Relaxed surfaces of BaIrGa6 (P4/mmm)

Miller indices refer to the conventional cell with roughly a = 4.4 Å, c = 8.3 Å. A slab's termination, or an adsorbate's site, needn't be the most stable one. Unless it was free, the lattice is the bulk crystal's, which may come from another functional.

A (101) slab (6 Ba, 36 Ga and 6 Ir atoms), relaxed in r2SCAN:
48
Lattice="8.7919 0 0 0 9.3659 0 0 0 27.445" pbc="T T F"
Ba 0 0.424 7.88
Ga 0 5.743 8.575
Ga 4.396 5.721 8.727
Ga 2.202 7.135 9.001
Ga 6.589 7.135 9.001
Ga 2.256 2.532 9.406
Ga 6.535 2.532 9.406
Ir 0 3.596 9.793
Ir 4.396 3.636 10.027
Ga 2.312 0.035 10.21
Ga 6.48 0.035 10.21
Ga 2.157 4.922 10.497
Ga 6.635 4.922 10.497
Ga 0 1.359 11.12
Ga 4.396 1.358 11.205
Ba 4.396 7.317 11.79
Ba 0 7.372 11.754
Ga 0 3.785 12.311
Ga 4.396 3.791 12.499
Ga 2.225 0.426 13.04
Ga 6.567 0.426 13.04
Ga 2.196 5.128 13.168
Ga 6.596 5.128 13.168
Ir 0 1.592 13.645
Ir 4.396 1.584 13.8
Ga 2.2 7.414 14.277
Ga 6.592 7.414 14.277
Ga 2.171 2.75 14.405
Ga 6.621 2.75 14.405
Ga 0 8.751 14.946
Ga 4.396 8.757 15.134
Ba 0 5.225 15.655
Ba 4.396 5.17 15.691
Ga 0 1.818 16.24
Ga 4.396 1.817 16.325
Ga 2.239 7.619 16.948
Ga 6.553 7.619 16.948
Ga 2.084 3.141 17.235
Ga 6.708 3.141 17.235
Ir 0 8.906 17.418
Ir 4.396 8.946 17.652
Ga 2.14 0.644 18.039
Ga 6.652 0.644 18.039
Ga 2.194 5.407 18.444
Ga 6.598 5.407 18.444
Ga 0 6.821 18.718
Ga 4.396 6.799 18.87
Ba 4.396 2.752 19.565

A (101) slab (3 Ba, 18 Ga and 3 Ir atoms), relaxed in r2SCAN with the first 8 atoms held:
24
Lattice="4.396 0 0 0 9.3659 0 0 0 26.8149" pbc="T T F"
Ba 0 7.303 11.782
Ga 0 3.805 12.412
Ga 2.198 0.403 13.092
Ga 2.198 5.137 13.12
Ir 0 1.588 13.722
Ga 2.198 7.404 14.325
Ga 2.198 2.773 14.353
Ga 0 8.737 15.033
Ba 0 0.293 7.938
Ga 0 5.778 8.668
Ga 2.198 7.182 9.009
Ga 2.198 2.584 9.239
Ir 0 3.627 9.877
Ga 2.198 0.059 10.374
Ga 2.198 4.914 10.477
Ga 0 1.394 11.184
Ba 0 5.169 15.67
Ga 0 1.812 16.322
Ga 2.198 7.579 16.998
Ga 2.198 3.129 17.254
Ir 0 8.889 17.495
Ga 2.198 0.662 17.91
Ga 2.198 5.359 18.452
Ga 0 6.763 18.75

A (100) slab (3 Ba, 18 Ga and 3 Ir atoms), relaxed in r2SCAN with the first 8 atoms held:
24
Lattice="4.396 0 0 0 8.2701 0 0 0 26.7899" pbc="T T F"
Ba 0 0 12.296
Ga 2.198 2.793 12.296
Ir 0 4.135 12.296
Ga 2.198 5.477 12.296
Ga 2.198 1.284 14.494
Ga 0 2.793 14.494
Ga 0 5.477 14.494
Ga 2.198 6.987 14.494
Ba 0 0 7.696
Ga 2.198 2.837 7.938
Ga 2.198 5.434 7.938
Ir 0 4.135 8.03
Ga 2.198 1.245 10.03
Ga 2.198 7.025 10.03
Ga 0 2.777 10.132
Ga 0 5.493 10.132
Ga 2.198 2.78 16.704
Ir 0 4.135 16.709
Ga 2.198 5.49 16.704
Ba 0 0 16.756
Ga 0 2.772 18.853
Ga 0 5.499 18.853
Ga 2.198 1.344 19.043
Ga 2.198 6.926 19.043

A (001) slab (4 Ba, 24 Ga and 4 Ir atoms), relaxed in r2SCAN:
32
Lattice="6.2168 0 0 0 6.2168 0 0 0 32.3402" pbc="T T F"
Ba 0 0 8.108
Ga 3.108 0 9.168
Ga 0 3.108 9.168
Ga 1.627 1.627 10.676
Ga 4.59 1.627 10.676
Ga 1.627 4.59 10.676
Ga 4.59 4.59 10.676
Ir 0 0 11.923
Ir 3.108 3.108 12.129
Ga 1.518 1.518 13.37
Ga 4.698 1.518 13.37
Ga 1.518 4.698 13.37
Ga 4.698 4.698 13.37
Ga 3.108 0 14.879
Ga 0 3.108 14.879
Ba 3.108 3.108 16.135
Ba 0 0 16.205
Ga 3.108 0 17.461
Ga 0 3.108 17.461
Ga 1.59 1.59 18.97
Ga 4.627 1.59 18.97
Ga 1.59 4.627 18.97
Ga 4.627 4.627 18.97
Ir 0 0 20.211
Ir 3.108 3.108 20.417
Ga 1.482 1.482 21.665
Ga 4.735 1.482 21.665
Ga 1.482 4.735 21.665
Ga 4.735 4.735 21.665
Ga 3.108 0 23.172
Ga 0 3.108 23.172
Ba 3.108 3.108 24.233

A (201) slab (10 Ba, 60 Ga and 10 Ir atoms), relaxed in r2SCAN:
80
Lattice="8.7919 0 0 0 17.1144 0 0 0 26.4212" pbc="T T F"
Ba 0.102 0.388 7.808
Ga 5.87 10.521 8.33
Ga 1.326 11.246 8.398
Ga 7.819 11.897 8.485
Ga 3.702 11.526 8.698
Ga 6.517 2.75 8.796
Ga 2.404 2.753 8.841
Ir 0.066 3.828 8.993
Ir 4.463 4.137 9.134
Ga 2.129 5.28 9.188
Ga 6.784 5.265 9.235
Ga 0.228 14 9.325
Ga 4.576 13.873 9.463
Ga 6.747 15.223 9.539
Ga 2.402 15.266 9.526
Ba 4.441 7.903 9.724
Ba 0.017 8.18 9.661
Ga 2.41 0.58 10.199
Ga 6.588 0.577 10.192
Ga 0.086 2.05 10.742
Ga 4.493 2.151 10.744
Ga 6.699 10.696 10.844
Ga 2.27 10.7 10.874
Ir 0.099 12.024 10.973
Ir 4.513 11.959 11.12
Ga 0.077 4.689 11.366
Ga 4.481 4.747 11.508
Ga 2.295 13.331 11.469
Ga 6.713 13.317 11.512
Ga 2.242 6.19 11.697
Ga 6.712 6.209 11.713
Ba 0.098 16.013 12.112
Ba 4.502 15.967 12.132
Ga 2.279 8.609 12.315
Ga 6.683 8.609 12.346
Ga 2.327 1.55 12.804
Ga 6.662 1.56 12.798
Ga 0.077 10.138 12.777
Ga 4.501 10.086 12.893
Ir 0.1 2.83 13.132
Ir 4.496 2.87 13.213
Ga 2.266 4.141 13.548
Ga 6.724 4.151 13.54
Ga 0.104 12.729 13.452
Ga 4.471 12.674 13.564
Ga 2.286 14.204 13.999
Ga 6.675 14.207 14.028
Ba 0.106 6.85 14.213
Ba 4.493 6.802 14.232
Ga 2.316 16.606 14.632
Ga 6.639 16.626 14.646
Ga 0.085 0.954 14.837
Ga 2.319 9.498 14.834
Ga 6.691 9.483 14.875
Ga 4.472 1.012 14.98
Ir 0.118 10.852 15.221
Ir 4.497 10.793 15.373
Ga 2.301 12.119 15.501
Ga 6.669 12.114 15.465
Ga 0.097 3.55 15.602
Ga 4.483 3.651 15.604
Ga 6.805 5.12 16.143
Ga 2.192 5.124 16.151
Ba 0.043 14.911 16.619
Ba 4.414 14.634 16.682
Ga 6.793 7.55 16.82
Ga 2.346 7.589 16.804
Ga 0.176 8.939 16.884
Ga 4.616 8.814 17.02
Ga 2.389 0.435 17.11
Ga 6.526 0.421 17.154
Ir 0.069 1.563 17.212
Ir 4.463 1.873 17.352
Ga 6.802 2.948 17.504
Ga 2.123 2.952 17.549
Ga 8.106 11.287 17.645
Ga 3.433 10.933 17.859
Ga 5.731 11.569 17.939
Ga 1.478 12.296 18.019
Ba 4.5 5.314 18.535

A (113) slab (12 Ba, 72 Ga and 12 Ir atoms), relaxed in r2SCAN:
96
Lattice="12.4336 0 0 3.1084 12.4641 0 0 0 28.1748" pbc="T T F"
Ba 0.276 0.554 7.939
Ga 1.122 4.428 7.852
Ga 9.721 1.566 8.632
Ga 11.464 6.368 8.587
Ga 9.372 7.632 8.558
Ga 3.223 9.051 8.637
Ga 11.341 3.556 8.711
Ga 7.234 6.357 8.694
Ga 5.17 3.426 8.892
Ga 4.718 6.87 8.874
Ga 14.084 6.934 8.859
Ga 7.708 3.016 9.11
Ir 3.209 4.868 9.086
Ir 9.28 4.948 9.125
Ba 12.348 10.164 9.645
Ga 2.357 2.604 9.682
Ba 6.411 9.979 9.71
Ga 3.16 10.87 10.542
Ga 9.302 11.639 10.716
Ga 4.261 0.887 10.94
Ga 8.102 0.868 10.913
Ir 12.491 2.673 10.892
Ga 10.935 0.598 10.981
Ga 12.432 6.918 11.028
Ga 1.548 0.503 11.092
Ir 6.173 2.543 11.13
Ga 7.736 4.722 11.139
Ga 10.869 4.734 11.088
Ga 1.554 4.82 11.052
Ga 4.669 4.689 11.2
Ga 6.2 6.852 11.163
Ba 3.119 7.808 11.98
Ba 9.337 7.87 11.951
Ga 12.422 8.792 12.776
Ga 6.281 8.708 12.878
Ga 14.1 10.858 12.925
Ga 10.961 2.441 12.991
Ga 1.476 2.468 13.039
Ga 4.692 10.8 12.983
Ga 7.788 10.923 13.047
Ir 9.404 0.39 13.055
Ga 10.804 10.889 13.051
Ir 3.024 0.421 13.185
Ga 4.691 2.388 13.196
Ga 7.749 2.378 13.163
Ga 3.094 4.58 13.22
Ga 9.316 4.567 13.206
Ba 12.421 5.519 14.023
Ba 6.229 5.455 14.152
Ga 3.123 6.395 14.955
Ga 9.335 6.407 14.968
Ga 10.901 8.597 15.012
Ga 13.959 8.587 14.978
Ir 3.193 10.553 14.989
Ga 7.847 0.085 15.123
Ga 10.862 0.052 15.127
Ga 4.741 8.506 15.136
Ir 9.246 10.585 15.12
Ga 4.55 0.116 15.25
Ga 1.525 0.175 15.191
Ga 7.69 8.533 15.184
Ga 12.369 2.267 15.297
Ga 6.228 2.183 15.398
Ba 9.313 3.104 16.223
Ba 3.098 3.166 16.195
Ga 12.451 4.123 17.012
Ga 10.914 6.252 17.036
Ga 13.982 6.286 16.975
Ir 12.478 8.432 17.045
Ga 6.219 4.057 17.147
Ga 4.663 6.155 17.122
Ga 7.781 6.241 17.087
Ga 4.668 10.471 17.083
Ga 14.39 10.088 17.235
Ga 7.716 10.377 17.194
Ir 6.159 8.301 17.282
Ga 10.548 10.107 17.261
Ga 12.457 11.8 17.458
Ga 3.057 0.105 17.633
Ba 6.303 0.811 18.53
Ba 12.239 0.995 18.465
Ga 3.86 8.371 18.493
Ir 9.371 6.027 19.05
Ir 3.008 6.107 19.089
Ga 10.942 7.959 19.064
Ga 4.567 4.041 19.316
Ga 1.499 4.105 19.301
Ga 13.48 7.549 19.283
Ga 2.993 1.924 19.538
Ga 11.417 4.618 19.481
Ga 7.31 7.419 19.464
Ga 8.93 9.409 19.543
Ga 9.278 3.343 19.617
Ga 7.186 4.607 19.588
Ba 5.94 10.42 20.235
Ga 5.095 6.547 20.323

A (112) slab (5 Ba, 30 Ga and 5 Ir atoms), relaxed in r2SCAN:
40
Lattice="6.2168 0 0 0 10.3462 0 0 0 27.2813" pbc="T T F"
Ga 0 3.019 7.813
Ga 1.8 1.211 8.189
Ga 4.416 1.211 8.189
Ba 3.108 4.746 8.44
Ir 0 9.943 8.91
Ga 0 5.67 9.112
Ga 1.429 7.916 9.211
Ga 4.788 7.916 9.211
Ga 3.108 1.852 10.451
Ga 1.593 10.078 10.825
Ga 4.624 10.078 10.825
Ir 3.108 7.98 11.1
Ba 0 2.901 11.176
Ga 1.477 6.012 11.52
Ga 4.74 6.012 11.52
Ga 3.108 3.971 11.843
Ga 0 10.3 12.919
Ga 1.595 8.143 13.191
Ga 4.622 8.143 13.191
Ba 3.108 1.007 13.641
Ir 0 6.18 13.641
Ga 1.595 4.218 14.09
Ga 4.622 4.218 14.09
Ga 0 2.061 14.363
Ga 3.108 8.39 15.438
Ga 1.477 6.349 15.761
Ga 4.74 6.349 15.761
Ba 0 9.46 16.106
Ir 3.108 4.381 16.182
Ga 1.593 2.283 16.456
Ga 4.624 2.283 16.456
Ga 3.108 0.162 16.831
Ga 1.429 4.445 18.071
Ga 4.788 4.445 18.071
Ga 0 6.691 18.169
Ir 0 2.418 18.372
Ba 3.108 7.615 18.841
Ga 1.8 0.804 19.092
Ga 4.416 0.804 19.092
Ga 0 9.342 19.469
